Relaxed structures: P63/mmc TaS2(0001) on Fm-3m LaH2(111)

13 cells of TaS2(0001) on 9 of LaH2(111), with [52-70] along [10-1]; the film is strained by +0.1% and +0.1% in the plane and −0.1% along its normal. The learned potential PET-MAD placed the film on the substrate, for up to three pairs of terminations. DFT then relaxed up to 6 Å on each side of the interface, with the rest of the substrate held and the rest of the film rigid, and the same atoms of each slab alone.

The interface (72 H, 36 La, 52 S and 26 Ta atoms), relaxed in r2SCAN+rVV10:
186
Lattice="11.9871 0 0 -5.9935 10.3811 0 0 0 35.84" pbc="T T F"
H -0.004 2.307 6.9
H 3.992 2.307 6.9
H 7.988 2.307 6.9
H -2.001 5.767 6.9
H 1.994 5.767 6.9
H 5.99 5.767 6.9
H -3.999 9.227 6.9
H -0.004 9.227 6.9
H 3.992 9.227 6.9
La 1.997 3.458 7.793
La 5.992 3.458 7.793
La 9.988 3.458 7.793
La -0.001 6.918 7.793
La 3.994 6.918 7.793
La 7.99 6.918 7.793
La -1.999 10.379 7.793
La 1.997 10.379 7.793
La 5.992 10.379 7.793
H 1.988 1.149 8.512
H 5.984 1.149 8.512
H 9.98 1.149 8.512
H -0.01 4.609 8.512
H 3.986 4.609 8.512
H 7.982 4.609 8.512
H -2.007 8.07 8.512
H 1.988 8.07 8.512
H 5.984 8.07 8.512
H 0 0.002 10.134
H 3.995 0.002 10.134
H 7.991 0.002 10.134
H -1.998 3.462 10.134
H 1.997 3.462 10.134
H 5.993 3.462 10.134
H -3.996 6.923 10.134
H -0.001 6.923 10.134
H 3.995 6.923 10.134
La 2 1.153 10.983
La 5.996 1.153 10.983
La 9.991 1.153 10.983
La 0.002 4.613 10.983
La 3.998 4.613 10.983
La 7.993 4.613 10.983
La -1.996 8.074 10.983
La 2 8.074 10.983
La 5.996 8.074 10.983
H 0 2.307 11.801
H 3.996 2.307 11.801
H 7.991 2.307 11.801
H -1.998 5.767 11.801
H 1.998 5.767 11.801
H 5.993 5.767 11.801
H -3.996 9.228 11.801
H 0 9.228 11.801
H 3.996 9.228 11.801
H 1.998 1.153 13.433
H 5.994 1.153 13.433
H 9.989 1.153 13.433
H 0 4.614 13.433
H 3.996 4.614 13.433
H 7.991 4.614 13.433
H -1.998 8.074 13.433
H 1.998 8.074 13.433
H 5.993 8.074 13.433
La 0 2.29 14.205
La 3.975 2.317 14.206
La 7.995 2.317 14.153
La -2.008 5.769 14.154
La 1.98 5.773 14.177
La 5.996 5.763 14.154
La -3.983 9.242 14.205
La 0.011 9.242 14.177
La 4 9.214 14.177
H 6.001 3.45 15.035
H -1.99 3.478 15.037
H 0.002 6.946 15.039
H 3.974 6.913 15.044
H 7.974 6.923 15.036
H 2.016 10.37 15.039
H 4.037 0.007 15.072
H 1.973 3.498 15.077
H 5.976 10.344 15.077
H 1.999 1.159 16.321
H 8.046 2.381 16.587
H 6.026 5.696 16.585
H -2.081 5.786 16.587
H -0.009 2.318 16.714
H 4.007 2.324 16.708
H 1.955 5.769 16.694
H -3.993 9.222 16.709
H 4.025 9.197 16.695
H 0.019 9.275 16.692
H 10.106 1.209 16.808
H 3.984 4.495 16.827
H -2.097 8.157 16.824
H 6.075 1.126 16.887
H -0.007 4.706 16.884
H 5.924 8.03 16.892
H 7.996 4.622 17.276
H 1.998 8.081 17.404
La 4 0.107 17.516
La 8.185 0.095 17.489
La 1.915 3.421 17.52
La 6.078 3.406 17.504
La -1.979 3.567 17.505
La 3.98 6.716 17.497
La 7.897 6.892 17.506
La -0.172 7.047 17.491
La -5.908 10.335 17.52
S 2 1.174 19.614
S 8.353 2.685 19.689
S 6.121 5.296 19.681
S -2.487 5.923 19.688
S 10.61 0.352 19.835
S 5.175 1.914 19.761
S -0.234 3.556 19.768
S 2.969 4.513 19.832
S 7.048 8.434 19.761
S -1.592 9.043 19.833
S 0.75 6.757 20.03
S 3.779 7.689 20.027
S 1.459 9.846 20.028
Ta 0.143 1.68 21.336
Ta 3.365 2.532 21.329
Ta 6.567 3.344 21.292
Ta -2.165 4.055 21.299
Ta 7.577 6.513 21.293
Ta -3.503 9.696 21.331
Ta 8.847 0.914 21.448
Ta 4.345 5.754 21.44
Ta -1.202 7.238 21.446
Ta 5.632 0.12 21.47
Ta 1.093 4.853 21.473
Ta 5.261 8.935 21.468
Ta 1.995 8.099 21.658
S 2.002 1.174 22.838
S 10.747 0.426 22.939
S 5.195 2.049 22.887
S 8.388 2.824 22.857
S -0.358 3.505 22.888
S 2.972 4.351 22.938
S 6.223 5.193 22.86
S -2.632 5.889 22.859
S 7.152 8.35 22.886
S -1.731 9.125 22.942
S 0.58 6.683 23.059
S 3.928 7.574 23.055
S 1.479 10.027 23.06
S 3.84 0.637 25.901
S 7.067 1.435 25.901
S 10.294 2.234 25.901
S 1.534 3.033 25.901
S 4.762 3.831 25.901
S 7.989 4.63 25.901
S -0.771 5.428 25.901
S 2.457 6.227 25.901
S 5.684 7.025 25.901
S -3.076 7.824 25.901
S 0.151 8.622 25.901
S 3.379 9.421 25.901
S -5.381 10.22 25.901
Ta 5.684 0.102 27.444
Ta 8.912 0.901 27.444
Ta 0.152 1.699 27.444
Ta 3.379 2.498 27.444
Ta 6.607 3.296 27.444
Ta -2.153 4.095 27.444
Ta 1.074 4.894 27.444
Ta 4.301 5.692 27.444
Ta 7.529 6.491 27.444
Ta -1.231 7.289 27.444
Ta 1.996 8.088 27.444
Ta 5.223 8.886 27.444
Ta -3.536 9.685 27.444
S 3.842 0.632 29.004
S 7.069 1.43 29.004
S 10.296 2.229 29.004
S 1.536 3.027 29.004
S 4.764 3.826 29.004
S 7.991 4.625 29.004
S -0.769 5.423 29.004
S 2.458 6.222 29.004
S 5.686 7.02 29.004
S -3.074 7.819 29.004
S 0.153 8.617 29.004
S 3.381 9.416 29.004
S -5.379 10.214 29.004

The strained slab of P63/mmc TaS2(0001) alone (52 S and 26 Ta atoms), relaxed in r2SCAN+rVV10:
78
Lattice="11.9871 0 0 -5.9935 10.3811 0 0 0 22.4" pbc="T T F"
S 10.762 0.392 6.61
S 2.002 1.19 6.61
S 5.229 1.989 6.61
S 8.457 2.787 6.61
S -0.303 3.586 6.61
S 2.924 4.384 6.61
S 6.152 5.183 6.61
S -2.608 5.981 6.61
S 0.619 6.78 6.61
S 3.846 7.578 6.61
S 7.074 8.377 6.61
S -1.686 9.175 6.61
S 1.541 9.974 6.61
Ta 5.695 0.126 8.165
Ta 8.922 0.925 8.165
Ta 0.162 1.723 8.165
Ta 3.39 2.522 8.165
Ta 6.617 3.321 8.165
Ta -2.143 4.119 8.165
Ta 1.085 4.918 8.165
Ta 4.312 5.716 8.165
Ta 7.539 6.515 8.165
Ta -1.221 7.313 8.165
Ta 2.007 8.112 8.165
Ta 5.234 8.91 8.165
Ta -3.526 9.709 8.165
S 10.763 0.389 9.714
S 2.003 1.187 9.714
S 5.231 1.986 9.714
S 8.458 2.784 9.714
S -0.302 3.583 9.714
S 2.925 4.382 9.714
S 6.153 5.18 9.714
S -2.607 5.979 9.714
S 0.62 6.777 9.714
S 3.847 7.576 9.714
S 7.075 8.374 9.714
S -1.685 9.173 9.714
S 1.542 9.971 9.714
S 3.84 0.658 12.681
S 7.068 1.456 12.681
S 10.295 2.255 12.681
S 1.535 3.053 12.681
S 4.762 3.852 12.681
S 7.99 4.65 12.681
S -0.77 5.449 12.681
S 2.457 6.247 12.681
S 5.684 7.046 12.681
S -3.075 7.845 12.681
S 0.152 8.643 12.681
S 3.379 9.442 12.681
S -5.38 10.24 12.681
Ta 5.685 0.123 14.225
Ta 8.912 0.921 14.225
Ta 0.153 1.72 14.225
Ta 3.38 2.519 14.225
Ta 6.607 3.317 14.225
Ta -2.153 4.116 14.225
Ta 1.075 4.914 14.225
Ta 4.302 5.713 14.225
Ta 7.529 6.511 14.225
Ta -1.231 7.31 14.225
Ta 1.997 8.108 14.225
Ta 5.224 8.907 14.225
Ta -3.536 9.705 14.225
S 3.842 0.652 15.784
S 7.069 1.451 15.784
S 10.297 2.249 15.784
S 1.537 3.048 15.784
S 4.764 3.847 15.784
S 7.992 4.645 15.784
S -0.768 5.444 15.784
S 2.459 6.242 15.784
S 5.686 7.041 15.784
S -3.073 7.839 15.784
S 0.154 8.638 15.784
S 3.381 9.436 15.784
S -5.379 10.235 15.784
